Relaxed point defects in Cu2ZnGeS2Se2 (C2)

Each is one defect in a periodic cell, named by the atoms that it adds and removes. Nearby atoms may have rearranged, and its site needn't be the most stable one. Unless it was free, the lattice is the bulk crystal's, which may come from another functional.

Se in place of one Cu atom (Cu11Ge6S12Se13Zn6, charge +1), loosely relaxed in r2SCAN:
48
Lattice="-3.845 5.4153 7.7488 -3.845 -5.4153 7.7488 7.6516 0 7.729" pbc="T T T"
S -1.911 1.218 3.911
Ge -0.027 -0.039 4.044
Zn -1.951 -2.916 5.734
Cu -1.964 2.495 5.773
Se 0.036 -1.504 5.89
Ge 3.666 -0.172 7.694
S -2.005 1.235 7.667
S 1.868 1.213 7.725
S -1.548 -4.04 7.78
Cu -0.082 0.04 7.758
Se -3.812 -5.033 8.392
Cu 1.87 2.418 9.644
Zn -1.837 2.451 9.616
Zn 1.888 -2.91 9.655
Se -3.797 -1.453 9.688
Se 3.85 -1.462 9.678
Se -0.054 -1.441 9.66
Se 0.04 3.967 9.681
Cu -1.933 -2.949 9.773
Se -3.939 3.92 9.847
Cu -0.015 -5.375 11.606
S -1.975 -4.214 11.633
S 1.94 -4.197 11.587
Ge 0.001 -0.092 11.595
Cu 3.797 0.008 11.611
Cu -3.843 0.068 11.577
S -1.876 1.236 11.596
S 1.862 1.212 11.561
Se 3.843 3.973 13.432
Cu 1.862 -3.018 13.53
Zn -1.93 -2.88 13.549
Se 0.04 -1.459 13.535
Se 3.746 -1.499 13.511
Se -3.89 -1.448 13.485
Cu -1.934 2.412 13.538
Zn 1.926 2.542 13.465
Se -0.086 3.933 13.48
Ge -3.705 -0.141 15.446
Cu 0.056 0.035 15.44
S -1.883 1.206 15.449
S 1.975 1.248 15.421
S 1.576 -4.13 15.473
Ge 3.801 -0.111 15.453
Se -0.102 -1.456 17.308
Cu 1.784 2.366 17.352
Zn 1.861 -2.854 17.483
Ge -0.063 -0.133 19.266
S 1.829 1.201 19.283

Se in place of one Zn atom (Cu12Ge6S12Se13Zn5, charge +2), relaxed in r2SCAN:
48
Lattice="-3.845 5.4153 7.7488 -3.845 -5.4153 7.7488 7.6516 0 7.729" pbc="T T T"
Ge 0.073 -0.185 3.934
S -1.862 1.141 4.091
Zn -1.938 -2.91 5.845
Se 0.062 -1.505 5.89
Cu -1.913 2.503 5.874
Ge 3.746 -0.139 7.657
Cu -0.006 0.058 7.747
S -1.965 1.223 7.728
S 1.942 1.242 7.749
S -1.903 -4.188 7.796
Se -0.061 -1.448 9.643
Cu -1.972 -2.917 9.702
Zn 1.911 -2.862 9.656
Se 3.879 -1.409 9.669
Zn -1.922 2.531 9.671
Cu 1.966 2.499 9.686
Se 0.056 3.948 9.717
Se -3.891 3.97 9.669
Se -3.712 -1.289 9.782
Cu -0.069 -5.365 11.587
S -1.998 -4.173 11.608
S 1.9 -4.204 11.559
Ge -0.028 -0.095 11.599
Cu 3.79 0.045 11.621
S -1.884 1.235 11.609
S 1.829 1.228 11.576
Cu -3.875 0.146 11.709
Cu 1.87 -2.92 13.386
Se 3.763 -1.439 13.531
Zn 1.863 2.548 13.503
Se -0.129 3.933 13.46
Se 3.851 3.956 13.519
Zn -1.935 -2.875 13.565
Se -3.889 -1.414 13.553
Se 0.023 -1.426 13.567
Cu -1.952 2.371 13.568
S 1.804 -4.295 15.163
Ge 3.783 -0.027 15.448
Cu 3.76 -5.395 15.461
Ge -3.866 -0.089 15.524
Cu -0.001 0.053 15.52
S -1.984 1.205 15.493
S 1.939 1.297 15.483
Se -0.058 -1.43 17.366
Cu 1.862 2.471 17.423
Se 2.247 -3.279 17.456
Ge -0.058 -0.069 19.325
S 1.807 1.26 19.335

Se in place of one Zn atom (Cu12Ge6S12Se13Zn5, charge +1, atomic moments summing to 0.8 μB), relaxed in r2SCAN:
48
Lattice="-3.845 5.4153 7.7488 -3.845 -5.4153 7.7488 7.6516 0 7.729" pbc="T T T"
Ge 0.061 -0.183 3.95
S -1.866 1.117 4.087
Zn -1.951 -2.899 5.846
Se 0.059 -1.509 5.903
Cu -1.917 2.497 5.863
Ge 3.742 -0.132 7.654
Cu -0.009 0.073 7.749
S -1.979 1.222 7.724
S -1.904 -4.184 7.795
S 1.938 1.259 7.752
Se -0.041 -1.429 9.649
Cu -1.921 -2.928 9.706
Zn 1.915 -2.863 9.656
Se 3.878 -1.411 9.663
Zn -1.92 2.537 9.667
Cu 1.981 2.516 9.683
Se -3.889 3.965 9.684
Se 0.052 3.951 9.702
Se -3.707 -1.315 9.774
Cu -0.066 -5.362 11.585
S -2.002 -4.174 11.617
S 1.895 -4.178 11.569
Ge -0.024 -0.079 11.605
Cu 3.771 0.031 11.623
S -1.892 1.237 11.606
S 1.834 1.248 11.577
Cu -3.89 0.14 11.68
Cu 1.838 -2.915 13.416
Se -3.899 -1.408 13.544
Se 3.745 -1.443 13.541
Zn 1.873 2.559 13.511
Se -0.133 3.93 13.46
Se 3.855 3.961 13.504
Zn -1.941 -2.866 13.564
Se 0.009 -1.407 13.576
Cu -1.957 2.37 13.557
S 1.809 -4.339 15.148
Ge -3.873 -0.084 15.519
Ge 3.769 -0.041 15.468
Cu -0.019 0.079 15.522
S -2 1.215 15.49
S 1.931 1.297 15.482
Cu 3.794 5.41 15.457
Se 2.348 -3.398 17.43
Se -0.032 -1.398 17.385
Cu 1.867 2.465 17.424
Ge -0.073 -0.063 19.308
S 1.791 1.274 19.348

Cu in place of one S atom (Cu13Ge6S11Se12Zn6, charge +1), relaxed in r2SCAN:
48
Lattice="-3.845 5.4153 7.7488 -3.845 -5.4153 7.7488 7.6516 0 7.729" pbc="T T T"
Ge -0.027 -0.09 3.888
S -1.882 1.232 3.89
Zn -1.914 -2.9 5.75
Se 0.062 -1.503 5.819
Cu -1.856 2.459 5.81
Ge 3.761 -0.125 7.716
Cu 7.288 -0.146 7.699
Cu -0.054 0.024 7.699
S -1.973 1.234 7.713
S 1.918 1.199 7.743
Cu -2.128 -4.175 7.951
Zn 1.927 -2.918 9.636
Se -3.815 -1.494 9.64
Se -0.024 -1.446 9.633
Se -3.803 4 9.647
Se 0.099 3.973 9.634
Se 3.892 -1.469 9.677
Cu 1.948 2.39 9.673
Zn -1.827 2.532 9.674
Cu -1.924 -2.777 10.014
S -1.954 -4.239 11.644
S 1.957 -4.181 11.603
Ge -0.009 -0.085 11.612
Cu -3.826 -0.014 11.58
Cu 3.825 0.028 11.592
S -1.879 1.217 11.599
S 1.874 1.221 11.607
Cu 1.879 -2.966 13.502
Se 3.777 -1.476 13.507
Se -3.874 -1.418 13.534
Cu -1.904 2.408 13.539
Zn 1.919 2.551 13.545
Se -0.057 3.959 13.497
Se 3.928 3.988 13.548
Zn -1.94 -2.865 13.588
Se 0.039 -1.445 13.56
S 1.748 -4.149 15.441
Ge 3.819 -0.073 15.438
Ge -3.97 0.026 15.471
Cu -0.021 0.057 15.464
S -1.984 1.226 15.453
S 1.955 1.248 15.488
Zn 1.845 -2.91 17.422
Se -0.074 -1.434 17.377
Cu 1.951 2.484 17.41
Ge -0.026 -0.073 19.32
Cu -3.833 -0.01 19.312
S 1.889 1.206 19.299

Cu in place of one S atom (Cu13Ge6S11Se12Zn6, charge -1), relaxed in r2SCAN:
48
Lattice="-3.845 5.4153 7.7488 -3.845 -5.4153 7.7488 7.6516 0 7.729" pbc="T T T"
Ge -0.029 -0.172 3.889
S -1.826 1.261 3.891
Se -0.145 -1.641 5.761
Cu -1.857 2.492 5.824
Zn -2.514 -3.33 6.085
Cu -0.071 -0.071 7.594
Ge 3.757 -0.116 7.693
Ge -3.82 -0.045 7.7
S -1.94 1.238 7.72
S 1.866 1.154 7.719
Cu -1.919 -4.176 8.177
Se -3.798 4.123 9.523
Zn 1.984 -2.919 9.611
Se -0.035 -1.493 9.601
Cu 1.947 2.314 9.645
Se -3.863 -1.387 9.693
Se 3.915 -1.43 9.684
Zn -1.879 2.582 9.668
Se 0.16 3.859 9.715
Cu -1.993 -2.69 10.139
Cu 3.846 0.123 11.529
S 1.977 -4.204 11.571
Ge -0.034 -0.094 11.578
S -1.899 1.233 11.6
S 1.844 1.203 11.608
S -1.962 -4.27 11.654
Cu -3.887 0.046 11.665
Cu 1.959 -2.967 13.486
Se 0.051 -1.488 13.511
Se 3.745 -1.327 13.455
Cu -2.006 2.452 13.549
Zn 1.88 2.533 13.546
Se -0.086 3.948 13.488
Se 3.875 3.955 13.491
Zn -1.969 -2.868 13.587
Se -3.854 -1.378 13.622
Cu 3.746 -5.128 15.121
S 1.743 -4.176 15.41
Cu 0.103 -0.011 15.432
S -1.781 1.206 15.453
S 1.974 1.273 15.508
Ge -3.819 0.07 15.639
Se -0.053 -1.516 17.328
Zn 1.915 -2.949 17.384
Cu 2 2.526 17.426
Ge -0.008 -0.123 19.252
Cu -3.816 -0.009 19.306
S 1.808 1.249 19.344

Cu in place of one S atom (Cu13Ge6S11Se12Zn6, charge -3), loosely relaxed in r2SCAN:
48
Lattice="-3.845 5.4153 7.7488 -3.845 -5.4153 7.7488 7.6516 0 7.729" pbc="T T T"
Ge -0.012 -0.143 3.901
S -1.798 1.286 3.927
Se -0.132 -1.542 5.809
Cu -1.863 2.578 5.886
Zn -2.353 -3.173 6.344
Cu -0.084 -0.071 7.771
Ge -3.843 -0.039 7.802
Ge 3.753 -0.049 7.775
S 1.85 1.209 7.755
S -1.963 1.272 7.762
Cu -1.851 -3.758 8.698
Se -0.334 -1.963 9.297
Zn 1.876 -2.83 9.542
Se -3.899 4.091 9.56
Se -3.693 -1.431 9.7
Cu 2.057 2.335 9.737
Se 3.842 -1.379 9.756
Zn -1.95 2.585 9.75
Se 0.173 3.775 9.852
Ge -0.003 0.02 11.193
S -2.027 -4.232 11.432
Cu -0.033 -5.366 11.598
S 1.932 -4.135 11.569
Cu -3.964 0.062 11.617
Cu 3.933 0.137 11.681
S -2.043 1.316 11.653
S 2.07 1.353 11.779
Se -0.027 -1.43 13.353
Zn -1.912 -2.914 13.47
Cu 1.85 -2.886 13.487
Se -3.816 -1.37 13.584
Se 3.744 -1.362 13.554
Cu -2.015 2.505 13.594
Se -0.086 4.018 13.568
Se 3.842 4.091 13.582
Zn 1.883 2.572 13.65
Cu -5.583 -0.117 14.597
Cu 0.112 -0.082 15.332
Cu 3.795 -5.002 15.466
S 1.74 -4.084 15.466
S -1.722 1.196 15.451
S 1.939 1.268 15.583
Ge -3.778 0.257 16.049
Se -0.001 -1.437 17.37
Zn 1.992 -2.833 17.467
Cu 1.897 2.52 17.499
Ge -0.054 -0.033 19.294
S 1.769 1.299 19.433

Cu in place of one Se atom (Cu13Ge6S12Se11Zn6, charge +1), loosely relaxed in r2SCAN:
48
Lattice="-3.845 5.4153 7.7488 -3.845 -5.4153 7.7488 7.6516 0 7.729" pbc="T T T"
Ge -0.01 -0.076 3.884
S -1.888 1.235 3.867
Se 0.027 -1.415 5.83
Cu -1.899 2.456 5.793
Zn -1.888 -2.933 5.853
Cu -3.811 -5.309 7.707
Ge 3.814 -0.09 7.724
S -2.017 1.179 7.681
S 1.942 1.242 7.745
S -1.816 -4.209 7.778
Cu -0.017 0.066 7.759
Zn 1.936 -2.812 9.518
Se -0.079 -1.452 9.639
Se -3.811 4.023 9.63
Cu -1.984 -2.955 9.651
Se -3.861 -1.453 9.707
Se 3.918 -1.432 9.679
Zn -2.28 2.211 9.69
Cu 2.168 2.275 9.727
S 1.957 -4.243 11.452
S -2.007 -4.142 11.586
Ge -0.014 -0.124 11.597
Cu 3.798 0.041 11.623
S 1.832 1.233 11.639
Cu -3.832 0.014 11.688
S -1.874 1.217 11.658
Cu -0.038 -5.147 11.886
Cu 1.821 -3.053 13.427
Se 3.742 -1.536 13.472
Cu -1.989 2.505 13.496
Se -0.077 3.968 13.506
Zn -1.988 -2.84 13.552
Se 0.029 -1.459 13.559
Se -3.903 -1.418 13.648
Zn 1.9 2.555 13.57
Se 3.885 3.966 13.565
S 1.837 -4.202 15.396
Ge 3.747 -0.162 15.429
Cu -0.058 0.125 15.395
S -1.996 1.295 15.379
S 1.939 1.238 15.488
Ge -3.797 -0.19 15.772
Zn 1.872 -2.956 17.363
Se -0.12 -1.371 17.358
Cu 1.965 2.477 17.395
Cu -2.548 -0.682 17.7
S 1.895 1.252 19.324
Ge 0.064 -0.082 19.383

Cu in place of one Se atom (Cu13Ge6S12Se11Zn6, charge -1), loosely relaxed in r2SCAN:
48
Lattice="-3.845 5.4153 7.7488 -3.845 -5.4153 7.7488 7.6516 0 7.729" pbc="T T T"
Cu 0.001 -0.001 0.054
Ge 0.013 -0.129 3.81
S -1.852 1.224 3.841
Zn -1.93 -2.917 5.782
Se 0.051 -1.472 5.782
Cu -1.908 2.438 5.784
Ge 3.79 -0.103 7.627
S -1.936 -4.134 7.716
Cu -0.061 -0.003 7.724
S -1.983 1.23 7.714
S 1.886 1.223 7.758
Zn 1.973 -2.82 9.516
Cu -2.038 -2.921 9.624
Se 3.958 -1.446 9.615
Se -0.072 -1.492 9.659
Se -3.927 -1.437 9.709
Cu 1.44 2.222 9.722
Zn -1.225 2.374 9.705
Se -3.595 3.869 9.677
Cu 0.21 4.218 10.08
S 2.002 -4.094 11.521
S -2.039 -4.092 11.588
Cu 3.895 -0.03 11.591
S -1.914 1.097 11.581
S 1.873 1.063 11.637
Ge -0.04 -0.186 11.663
Cu -3.908 -0.003 11.717
Cu 0.003 -4.941 11.876
Se -0.053 3.967 13.268
Cu -1.924 2.425 13.402
Cu 1.871 -3.004 13.511
Se 3.761 -1.469 13.524
Zn 1.889 2.492 13.49
Se 3.854 3.951 13.543
Zn -2.078 -2.836 13.603
Se -0.01 -1.517 13.627
Se -3.951 -1.368 13.717
S 1.858 -4.229 15.426
S -1.934 1.323 15.364
Ge 3.796 -0.077 15.48
Cu -0.055 0.039 15.534
S 1.917 1.231 15.479
Ge -3.851 -0.012 15.82
Zn 1.745 -2.898 17.35
Se -0.321 -1.519 17.41
Cu 2.039 2.507 17.38
Ge -0.042 -0.117 19.324
S 1.821 1.218 19.276

Cu in place of one Se atom (Cu13Ge6S12Se11Zn6, charge -2, atomic moments summing to 0.7 μB), loosely relaxed in r2SCAN:
48
Lattice="-3.845 5.4153 7.7488 -3.845 -5.4153 7.7488 7.6516 0 7.729" pbc="T T T"
Cu -0.002 0.034 0.099
Ge 0.016 -0.107 3.827
S -1.848 1.255 3.883
Zn -1.885 -2.926 5.821
Se 0.09 -1.472 5.791
Cu -1.933 2.491 5.816
Ge 3.833 -0.223 7.493
Cu -0.048 0.012 7.74
S -2.01 1.195 7.687
S -1.894 -4.163 7.755
S 1.911 1.212 7.76
Zn 2.042 -2.774 9.532
Cu -2.056 -2.901 9.624
Se -0.064 -1.512 9.654
Se -3.944 -1.416 9.723
Se 3.992 -1.418 9.688
Cu 1.428 2.186 9.711
Zn -1.207 2.263 9.651
Se -3.576 3.878 9.698
Cu 0.119 4.148 10.184
S -1.935 1.015 11.544
S -2.085 -4.017 11.618
S 2.035 -4.007 11.56
S 1.898 0.988 11.598
Ge -0.037 -0.222 11.662
Cu 3.943 -0.046 11.654
Cu -0.008 -4.809 11.795
Cu -3.937 -0.035 11.766
Se -0.07 3.823 12.631
Cu -1.905 2.386 13.353
Zn 1.835 2.51 13.371
Cu 1.855 -2.991 13.578
Se 3.782 -1.492 13.562
Se 3.811 3.972 13.565
Zn -2.088 -2.836 13.675
Se -0.017 -1.507 13.654
Se -3.951 -1.347 13.793
S -1.944 1.347 15.374
S 1.904 1.286 15.44
S 1.873 -4.186 15.493
Ge 3.753 -0.075 15.479
Cu -0.056 0.075 15.544
Ge -3.819 -0.043 15.913
Zn 1.729 -2.884 17.378
Se -0.337 -1.491 17.43
Cu 2.043 2.525 17.383
Ge -0.064 -0.082 19.348
S 1.826 1.222 19.298

Cu in place of one Ge atom (Cu13Ge5S12Se12Zn6, charge -3), loosely relaxed in r2SCAN:
48
Lattice="-3.845 5.4153 7.7488 -3.845 -5.4153 7.7488 7.6516 0 7.729" pbc="T T T"
Ge -0.022 -0.107 3.886
S -1.898 1.201 3.909
Zn -2.038 -2.857 5.759
Se 0.028 -1.475 5.837
Cu -1.868 2.441 5.826
Ge 3.838 -0.094 7.741
Cu -0.018 0.094 7.743
S -1.933 1.25 7.721
S 1.964 1.231 7.748
S -1.899 -4.173 7.751
Cu -3.836 0.004 7.754
Se -0.079 -1.451 9.649
Zn -1.891 2.486 9.584
Cu -1.993 -2.992 9.695
Zn 1.896 -2.873 9.667
Se -3.791 -1.469 9.664
Se 3.848 -1.412 9.724
Cu 1.898 2.431 9.695
Se -3.892 3.942 9.68
Se 0.05 3.977 9.72
Cu -3.836 0.004 11.516
Cu -0.013 -5.37 11.622
S -1.976 -4.215 11.624
S 1.944 -4.199 11.593
Ge -0.031 -0.094 11.614
S -1.884 1.245 11.61
S 1.839 1.223 11.618
Cu 3.783 0.002 11.708
Cu 1.934 -2.979 13.53
Se -3.867 -1.401 13.488
Se 3.877 3.93 13.546
Se -0.061 3.973 13.521
Zn -1.942 -2.884 13.557
Se 0.037 -1.464 13.571
Se 3.746 -1.464 13.565
Cu -1.948 2.437 13.551
Zn 1.874 2.465 13.657
Cu 3.806 -5.401 15.477
S 1.851 -4.194 15.459
Ge -3.892 -0.098 15.486
Cu -0.036 0.089 15.488
S -2.004 1.217 15.478
S 1.911 1.223 15.516
Se -0.062 -1.481 17.387
Cu 1.816 2.432 17.4
Zn 1.992 -2.868 17.458
Ge -0.021 -0.111 19.34
S 1.856 1.196 19.316

Cu in place of one Ge atom (Cu13Ge5S12Se12Zn6, charge -2, atomic moments summing to 0.9 μB), loosely relaxed in r2SCAN:
48
Lattice="-3.845 5.4153 7.7488 -3.845 -5.4153 7.7488 7.6516 0 7.729" pbc="T T T"
Ge -0.017 -0.111 3.885
S -1.892 1.201 3.9
Zn -2.015 -2.86 5.78
Se 0.039 -1.479 5.836
Cu -1.856 2.446 5.818
Ge 3.834 -0.087 7.739
Cu -0.004 0.082 7.734
S -1.927 1.224 7.688
S -1.901 -4.177 7.763
Cu -3.849 0.018 7.762
S 1.965 1.234 7.756
Se -0.079 -1.456 9.649
Zn -1.909 2.464 9.578
Cu -1.999 -2.984 9.7
Zn 1.892 -2.872 9.667
Se -3.795 -1.46 9.671
Se 3.858 -1.425 9.712
Cu 1.895 2.443 9.694
Se -3.89 3.938 9.674
Se 0.032 3.966 9.71
Cu -3.842 0.012 11.535
Cu 0.002 -5.375 11.615
S -1.974 -4.221 11.621
S 1.948 -4.181 11.611
Ge -0.02 -0.097 11.605
S -1.876 1.235 11.605
S 1.843 1.224 11.612
Cu 3.799 -0.01 11.688
Cu 1.93 -2.957 13.533
Se -3.863 -1.407 13.499
Cu -1.944 2.428 13.543
Se -0.069 3.979 13.526
Zn -1.94 -2.895 13.556
Se 0.033 -1.455 13.574
Se 3.76 -1.441 13.572
Zn 1.865 2.475 13.64
Se 3.875 3.926 13.551
Cu 3.801 -5.4 15.475
S 1.849 -4.187 15.464
Ge -3.893 -0.094 15.49
Cu -0.046 0.08 15.489
S -2.011 1.219 15.481
S 1.891 1.223 15.504
Se -0.068 -1.469 17.394
Cu 1.827 2.42 17.402
Zn 1.976 -2.859 17.462
S 1.849 1.203 19.327
Ge -0.026 -0.113 19.352

Zn in place of one S atom (Cu12Ge6S11Se12Zn7, charge -2), loosely relaxed in r2SCAN:
48
Lattice="-3.845 5.4153 7.7488 -3.845 -5.4153 7.7488 7.6516 0 7.729" pbc="T T T"
Ge -0.022 -0.176 3.877
S -1.798 1.267 3.898
Se -0.155 -1.612 5.747
Cu -1.869 2.485 5.847
Zn -2.521 -3.187 5.965
Cu -3.638 -4.966 7.514
Cu -0.053 -0.081 7.643
Ge 3.793 -0.094 7.75
Ge -3.794 -0.027 7.75
S 1.88 1.149 7.811
S -1.912 1.244 7.756
Zn -1.602 -3.809 8.086
Se -0.259 -2.028 9.12
Zn 1.898 -3.026 9.512
Se -3.791 4.174 9.482
Se 3.811 -1.437 9.724
Cu 2.002 2.365 9.712
Zn -1.908 2.587 9.736
Se 0.16 3.867 9.713
Se -3.913 -1.318 9.773
Cu -2.157 -2.716 10.312
Ge 0.108 -0.039 11.288
Cu 3.872 0.188 11.543
S 1.987 -4.193 11.576
S -1.916 1.314 11.641
S -1.943 -4.342 11.744
Cu -3.866 0.147 11.75
S 2.016 1.423 11.754
Se 0.04 -1.486 13.43
Cu 1.921 -2.962 13.503
Se 3.691 -1.268 13.471
Se -3.817 -1.458 13.57
Cu -2.018 2.459 13.602
Zn 1.994 2.65 13.645
Se -0.067 3.951 13.567
Se 3.974 4.093 13.578
Zn -1.883 -2.894 13.651
S 1.826 -4.185 15.444
Cu 0.221 -0.06 15.354
S -1.707 1.077 15.387
Ge -3.736 -0.055 15.552
S 2.017 1.302 15.556
Se -0.017 -1.464 17.332
Zn 1.909 -2.935 17.401
Cu 1.958 2.609 17.433
Ge 0.005 -0.099 19.27
S 1.81 1.297 19.342
Cu -3.773 -0.043 19.351

Zn in place of one S atom (Cu12Ge6S11Se12Zn7, charge -4), loosely relaxed in r2SCAN:
48
Lattice="-3.845 5.4153 7.7488 -3.845 -5.4153 7.7488 7.6516 0 7.729" pbc="T T T"
S -1.726 1.256 3.879
Ge 0.152 -0.347 4.007
Cu -1.893 2.468 5.811
Zn -2.684 -3.26 5.932
Se -0.401 -2.059 6.046
Cu -3.542 -4.894 7.623
Cu -0.075 -0.244 7.635
Ge 3.76 -0.061 7.746
Ge -3.795 -0.011 7.717
S -1.872 1.201 7.718
S 1.799 1.123 7.76
Zn -1.452 -3.593 7.929
Se -3.792 4.138 9.337
Se -0.212 -1.949 9.4
Zn 1.924 -3.02 9.555
Cu 1.953 2.362 9.647
Se 3.814 -1.402 9.732
Zn -1.948 2.608 9.67
Se 0.136 3.901 9.703
Se -3.93 -1.265 9.755
Cu -2.274 -2.813 10.116
Ge 0.118 0.009 11.341
Cu 3.908 0.262 11.522
S 2.017 -4.234 11.583
S -1.939 1.347 11.615
S -1.806 -4.171 11.728
Cu -3.895 0.188 11.749
S 2.061 1.512 11.74
Se 3.657 -1.228 13.431
Cu 1.937 -2.972 13.49
Se 0.066 -1.453 13.472
Zn -1.878 -2.85 13.603
Se -3.832 -1.419 13.576
Cu -2.051 2.418 13.643
Zn 1.999 2.714 13.645
Se -0.115 3.947 13.575
Se 3.988 4.128 13.622
S 1.842 -4.203 15.429
Cu 0.262 -0.062 15.401
S -1.666 1.071 15.448
S 2.014 1.325 15.532
Ge -3.75 0.007 15.554
Se -0.008 -1.525 17.291
Zn 1.951 -2.981 17.42
Cu 1.952 2.627 17.42
Ge 0.008 -0.175 19.249
S 1.751 1.28 19.304
Cu -3.774 -0.016 19.368

Zn in place of one Ge atom (Cu12Ge5S12Se12Zn7, charge -2), loosely relaxed in r2SCAN:
48
Lattice="-3.845 5.4153 7.7488 -3.845 -5.4153 7.7488 7.6516 0 7.729" pbc="T T T"
Ge -0.019 -0.101 3.888
S -1.89 1.212 3.903
Zn -1.997 -2.874 5.773
Se 0.034 -1.471 5.836
Cu -1.897 2.446 5.818
Zn -3.839 -0.069 7.746
Ge 3.828 -0.091 7.739
Cu -0.005 0.071 7.745
S 1.966 1.235 7.75
S -1.92 1.261 7.733
S -1.89 -4.183 7.752
Zn -1.905 2.505 9.621
Cu -1.966 -2.999 9.689
Zn 1.896 -2.878 9.668
Se -3.79 -1.485 9.721
Se -0.069 -1.452 9.651
Se 3.853 -1.425 9.704
Cu 1.898 2.438 9.687
Se -3.893 3.955 9.679
Se 0.046 3.979 9.706
Cu -0.016 -5.37 11.618
S -1.979 -4.211 11.622
S 1.944 -4.196 11.599
Ge -0.026 -0.096 11.614
Cu -3.835 0.027 11.569
S -1.879 1.243 11.619
S 1.839 1.228 11.604
Cu 3.789 0.028 11.658
Cu 1.915 -2.991 13.538
Se 3.757 -1.485 13.502
Se -3.877 -1.419 13.516
Se 3.863 3.941 13.548
Se -0.067 3.978 13.525
Zn -1.936 -2.883 13.556
Se 0.039 -1.462 13.57
Cu -1.946 2.437 13.553
Zn 1.868 2.487 13.618
Cu 3.801 -5.392 15.476
S 1.844 -4.196 15.464
Ge -3.881 -0.094 15.486
Cu -0.046 0.065 15.486
S -2.006 1.221 15.476
S 1.89 1.245 15.502
Zn 1.959 -2.875 17.448
Se -0.062 -1.469 17.392
Cu 1.84 2.438 17.414
Ge -0.027 -0.104 19.343
S 1.851 1.2 19.321

Zn in place of one Ge atom (Cu12Ge5S12Se12Zn7, charge -1, atomic moments summing to 0.9 μB), loosely relaxed in r2SCAN:
48
Lattice="-3.845 5.4153 7.7488 -3.845 -5.4153 7.7488 7.6516 0 7.729" pbc="T T T"
Ge -0.018 -0.105 3.889
S -1.891 1.213 3.902
Zn -1.996 -2.878 5.777
Se 0.035 -1.471 5.841
Cu -1.877 2.45 5.816
Ge 3.829 -0.09 7.735
Cu -0.004 0.072 7.741
S -1.92 1.258 7.722
S -1.894 -4.18 7.757
S 1.963 1.232 7.755
Se -0.075 -1.457 9.648
Zn -1.909 2.499 9.623
Cu -1.969 -2.992 9.691
Zn 1.895 -2.877 9.664
Se -3.788 -1.48 9.721
Se 3.855 -1.423 9.703
Cu 1.901 2.445 9.683
Se -3.892 3.952 9.674
Se 0.045 3.973 9.714
Cu -0.002 -5.371 11.617
S -1.977 -4.214 11.621
S 1.948 -4.19 11.6
Ge -0.022 -0.097 11.606
Cu -3.833 0.027 11.572
S -1.88 1.237 11.618
S 1.841 1.227 11.602
Cu 3.802 0.018 11.659
Cu 1.901 -2.981 13.526
Se 3.751 -1.487 13.5
Se -3.872 -1.418 13.518
Cu -1.947 2.436 13.547
Se -0.073 3.978 13.521
Zn -1.939 -2.894 13.56
Se 0.036 -1.453 13.576
Zn 1.866 2.491 13.61
Se 3.868 3.936 13.555
Cu 3.802 -5.393 15.474
S 1.846 -4.189 15.462
Ge -3.889 -0.094 15.498
Zn 3.8 -0.066 15.484
Cu -0.039 0.067 15.485
S -2.009 1.216 15.474
S 1.885 1.252 15.503
Se -0.064 -1.466 17.389
Cu 1.844 2.443 17.415
Zn 1.956 -2.872 17.45
S 1.848 1.199 19.32
Ge -0.028 -0.113 19.352

Ge in place of one S atom (Cu12Ge7S11Se12Zn6, charge -2), relaxed in r2SCAN:
48
Lattice="-3.845 5.4153 7.7488 -3.845 -5.4153 7.7488 7.6516 0 7.729" pbc="T T T"
Ge 0.07 -0.105 3.867
S -1.825 1.222 3.87
Zn -1.973 -2.99 5.784
Se -0.013 -1.508 5.783
Cu -1.875 2.443 5.801
Ge -3.831 -0.101 7.72
Ge 3.747 -0.089 7.723
Cu -0.048 -0.041 7.71
Cu 7.531 -0.018 7.736
S -1.959 1.22 7.714
S 1.855 1.203 7.772
Ge -2.069 -4.028 7.869
Zn 1.856 -2.921 9.601
Se -0.13 -1.505 9.638
Se -3.88 3.927 9.645
Se 3.828 -1.453 9.684
Se -3.844 -1.388 9.737
Cu 1.921 2.429 9.671
Zn -1.872 2.54 9.673
Se 0.091 3.942 9.67
Cu -2.008 -2.931 9.876
S 1.968 -4.186 11.596
Ge 0.036 -0.074 11.582
Cu 3.851 0.073 11.571
S -1.878 1.248 11.615
S 1.933 1.28 11.602
S -1.892 -4.196 11.697
Cu -3.847 0.09 11.675
Cu 1.921 -2.987 13.542
Se -3.852 -1.444 13.531
Se 3.757 -1.407 13.462
Zn 1.922 2.546 13.539
Se -0.059 3.959 13.511
Zn -1.936 -2.873 13.604
Se 0.053 -1.467 13.561
Cu -1.959 2.444 13.56
Se 3.898 3.963 13.555
S 1.801 -4.225 15.452
Ge -3.981 0.016 15.491
Cu 0.021 0.025 15.473
S -1.925 1.173 15.453
S 1.951 1.238 15.463
Zn 1.914 -2.919 17.405
Se -0.046 -1.468 17.378
Cu 1.843 2.467 17.356
Ge -0.011 -0.093 19.329
Cu -3.813 0.007 19.327
S 1.833 1.239 19.253
